Relaxed point defects in AlIn4As5 (R3m)

Each is one defect in a periodic cell, named by the atoms that it adds and removes. Nearby atoms may have rearranged, and its site needn't be the most stable one. Unless it was free, the lattice is the bulk crystal's, which may come from another functional.

As in place of one In atom (Al16As81In63, charge +2), relaxed in r2SCAN:
160
Lattice="-17.0262 0 0 -8.5131 -14.7451 0 -8.5131 4.915 17.4045" pbc="T T T"
Al -19.213 -11.093 0.045
Al -14.84 -11.09 0.043
Al -17.031 -7.307 0.042
Al -23.435 -11.072 0.085
Al -10.618 -11.068 0.086
Al -21.3 -7.367 0.09
Al -12.759 -7.362 0.089
Al -8.516 -7.371 0.083
Al -19.159 -3.662 0.086
Al -14.899 -3.662 0.085
Al -10.64 -3.686 0.083
Al -6.387 -3.688 0.083
Al -17.027 -0.001 0.099
Al -12.788 -0.017 0.086
Al -8.51 -0.016 0.091
Al -4.234 -0.014 0.087
As -23.418 -11.059 2.531
As -10.64 -11.057 2.532
As -19.128 -11.041 2.49
As -14.925 -11.038 2.489
As -21.294 -7.369 2.534
As -17.03 -7.404 2.488
As -12.766 -7.363 2.533
As -8.517 -7.372 2.529
As -19.158 -3.683 2.531
As -14.897 -3.68 2.531
As -10.642 -3.682 2.529
As -6.386 -3.685 2.529
As -12.771 -0.001 2.531
As -8.51 -0.004 2.535
As -4.253 -0.003 2.532
As -17.028 0.002 2.553
In -21.276 -12.28 3.421
In -17.026 -12.294 3.441
In -12.781 -12.283 3.421
In -23.423 -8.605 3.448
In -19.167 -8.595 3.441
In -14.892 -8.593 3.44
In -10.64 -8.603 3.449
In -21.286 -4.908 3.448
In -17.027 -4.925 3.419
In -12.77 -4.904 3.449
In -8.515 -4.914 3.436
In -10.646 -1.23 3.448
In -6.379 -1.233 3.45
In -25.543 -12.286 3.471
In -19.156 -1.231 3.471
In -14.897 -1.227 3.469
As -25.544 -12.276 6.111
As -21.28 -12.283 6.06
As -17.028 -12.285 6.072
As -12.779 -12.287 6.06
As -23.416 -8.608 6.084
As -19.155 -8.601 6.072
As -14.901 -8.602 6.071
As -10.643 -8.608 6.084
As -21.28 -4.913 6.084
As -17.025 -4.921 6.059
As -12.773 -4.91 6.085
As -8.515 -4.917 6.073
As -19.166 -1.237 6.11
As -14.889 -1.233 6.108
As -10.648 -1.226 6.084
As -6.381 -1.23 6.085
In -25.543 -9.815 7.026
In -21.282 -9.831 6.985
In -17.028 -9.83 6.987
In -12.776 -9.836 6.985
In -23.411 -6.147 6.965
In -19.15 -6.144 6.984
In -14.902 -6.146 6.985
In -10.644 -6.146 6.967
In -21.298 -2.467 7.025
In -17.026 -2.467 6.997
In -12.758 -2.464 7.024
In -8.516 -2.457 6.966
In -19.167 1.23 6.998
In -14.894 1.234 6.996
In -10.645 1.234 6.984
In -6.389 1.23 6.986
As -21.281 -9.834 9.626
As -17.027 -9.831 9.626
As -12.774 -9.844 9.626
As -23.39 -6.157 9.618
As -10.662 -6.158 9.62
As -19.143 -6.141 9.626
As -14.902 -6.144 9.626
As -17.025 -2.461 9.642
As -8.517 -2.437 9.618
As -19.165 1.227 9.642
As -14.899 1.235 9.641
As -10.653 1.236 9.625
As -6.387 1.23 9.627
As -25.542 -9.807 9.688
As -21.304 -2.471 9.687
As -12.752 -2.468 9.685
In -19.15 -11.055 10.548
In -14.907 -11.061 10.549
In -21.257 -7.383 10.534
In -17.024 -7.38 10.549
In -12.791 -7.392 10.533
In -25.539 -7.318 10.52
In -23.462 -3.715 10.516
In -10.599 -3.715 10.518
In -8.522 0.022 10.534
In -27.677 -11.061 10.558
In -23.403 -11.053 10.556
In -19.152 -3.694 10.557
In -14.9 -3.698 10.558
In -21.297 0.003 10.558
In -17.03 0 10.55
In -12.769 0.006 10.554
As -29.811 -7.392 13.175
As -21.258 -7.377 13.175
As -17.021 -7.37 13.186
As -25.534 -7.25 13.249
As -27.57 -3.75 13.244
As -23.521 -3.747 13.245
As -19.185 -3.682 13.197
As -14.868 -3.687 13.197
As -25.556 0.02 13.175
As -21.309 -0.031 13.196
As -17.032 0.002 13.191
As -12.768 -0.022 13.195
As -23.414 3.679 13.186
As -19.142 3.706 13.197
As -14.915 3.715 13.196
As -10.646 3.689 13.185
In -19.131 -8.608 14.128
In -14.915 -8.619 14.128
As -25.543 -4.917 14.1
In -17.026 -4.919 14.119
In -19.16 -1.223 14.126
In -14.909 -1.231 14.126
In -21.291 2.455 14.121
In -17.026 2.457 14.127
In -12.766 2.463 14.123
In -8.52 2.477 14.128
In -27.71 -8.586 14.156
In -23.354 -8.578 14.155
In -21.276 -4.959 14.154
In -12.779 -4.976 14.154
In -23.468 -1.198 14.152
In -10.617 -1.203 14.151
As -25.541 -4.915 16.646
As -31.93 -8.607 16.78
As -27.675 -8.622 16.79
As -23.401 -8.619 16.789
As -19.15 -8.603 16.78
As -29.819 -4.915 16.789
As -21.264 -4.91 16.789
As -17.028 -4.908 16.772
As -27.687 -1.213 16.787
As -23.405 -1.212 16.788
As -19.156 -1.225 16.776
As -14.904 -1.229 16.776
As -25.544 2.463 16.779
As -21.28 2.453 16.773
As -17.026 2.456 16.777
As -12.778 2.454 16.774
